Relaxed surfaces of SnAgPbSbTe4 (Pmmm)

Miller indices refer to the conventional cell with roughly a = 6.3 Å, b = 6.3 Å, c = 6.3 Å. A slab's termination, or an adsorbate's site, needn't be the most stable one. Unless it was free, the lattice is the bulk crystal's, which may come from another functional.

A (010) slab (2 Ag, 2 Pb, 2 Sb, 2 Sn and 8 Te atoms), relaxed in r2SCAN with the first 8 atoms held:
16
Lattice="6.2746 0 0 0 6.2767 0 0 0 23.8195" pbc="T T F"
Te 0 0 10.343
Ag 3.137 0 10.343
Pb 0 3.138 10.343
Te 3.137 3.138 10.343
Sn 0 0 13.476
Te 3.137 0 13.476
Te 0 3.138 13.476
Sb 3.137 3.138 13.476
Te 0 3.138 7.071
Te 3.137 0 7.232
Sn 0 0 7.447
Sb 3.137 3.138 7.486
Ag 3.137 0 16.338
Te 3.137 3.138 16.343
Te 0 0 16.493
Pb 0 3.138 16.663

A (001) slab (2 Ag, 2 Pb, 2 Sb, 2 Sn and 8 Te atoms), relaxed in r2SCAN with the first 8 atoms held:
16
Lattice="6.2663 0 0 0 6.2746 0 0 0 23.8351" pbc="T T F"
Te 0 0 10.348
Pb 3.133 0 10.348
Sb 0 3.137 10.348
Te 3.133 3.137 10.348
Sn 0 0 13.487
Te 3.133 0 13.487
Te 0 3.137 13.487
Ag 3.133 3.137 13.487
Te 3.133 0 7.11
Sn 0 0 7.354
Te 0 3.137 7.479
Ag 3.133 3.137 7.46
Sb 0 3.137 16.317
Pb 3.133 0 16.505
Te 0 0 16.632
Te 3.133 3.137 16.579

A (012) slab (4 Ag, 4 Pb, 4 Sb, 4 Sn and 16 Te atoms), relaxed in r2SCAN with the first 12 atoms held:
32
Lattice="6.2746 0 0 0 14.0165 0 0 0 25.6444" pbc="T T F"
Pb 0 1.396 11.419
Te 3.137 1.396 11.419
Te 0 8.404 11.419
Ag 3.137 8.404 11.419
Te 0 4.198 12.822
Sb 3.137 4.198 12.822
Sn 0 11.206 12.822
Te 3.137 11.206 12.822
Pb 0 6.999 14.225
Te 3.137 6.999 14.225
Te 0 14.007 14.225
Ag 3.137 14.007 14.225
Te 3.137 13.809 6.899
Sn 0 0.242 7.25
Te 0 2.804 8.473
Te 3.137 9.689 8.581
Ag 3.137 1.964 8.697
Pb 0 9.558 8.661
Sb 3.137 12.389 9.312
Te 0 12.482 9.678
Sn 0 5.527 10.18
Te 3.137 5.564 10.364
Sb 3.137 9.797 15.211
Te 0 9.882 15.535
Te 3.137 2.526 15.851
Sn 0 2.96 16.133
Ag 3.137 5.318 16.506
Pb 0 12.87 17.024
Te 0 5.68 17.055
Te 3.137 12.568 17.435
Sb 3.137 1.203 18.323
Te 0 1.498 18.706

A (100) slab (2 Ag, 2 Pb, 2 Sb, 2 Sn and 8 Te atoms), relaxed in r2SCAN with the first 8 atoms held:
16
Lattice="6.2663 0 0 0 6.2767 0 0 0 23.8319" pbc="T T F"
Te 0 0 10.347
Ag 3.133 0 10.347
Sb 0 3.138 10.347
Te 3.133 3.138 10.347
Sn 0 0 13.485
Te 3.133 0 13.485
Te 0 3.138 13.485
Pb 3.133 3.138 13.485
Te 3.133 0 7.314
Pb 3.133 3.138 7.284
Sn 0 0 7.413
Te 0 3.138 7.419
Ag 3.133 0 16.359
Sb 0 3.138 16.37
Te 0 0 16.541
Te 3.133 3.138 16.67
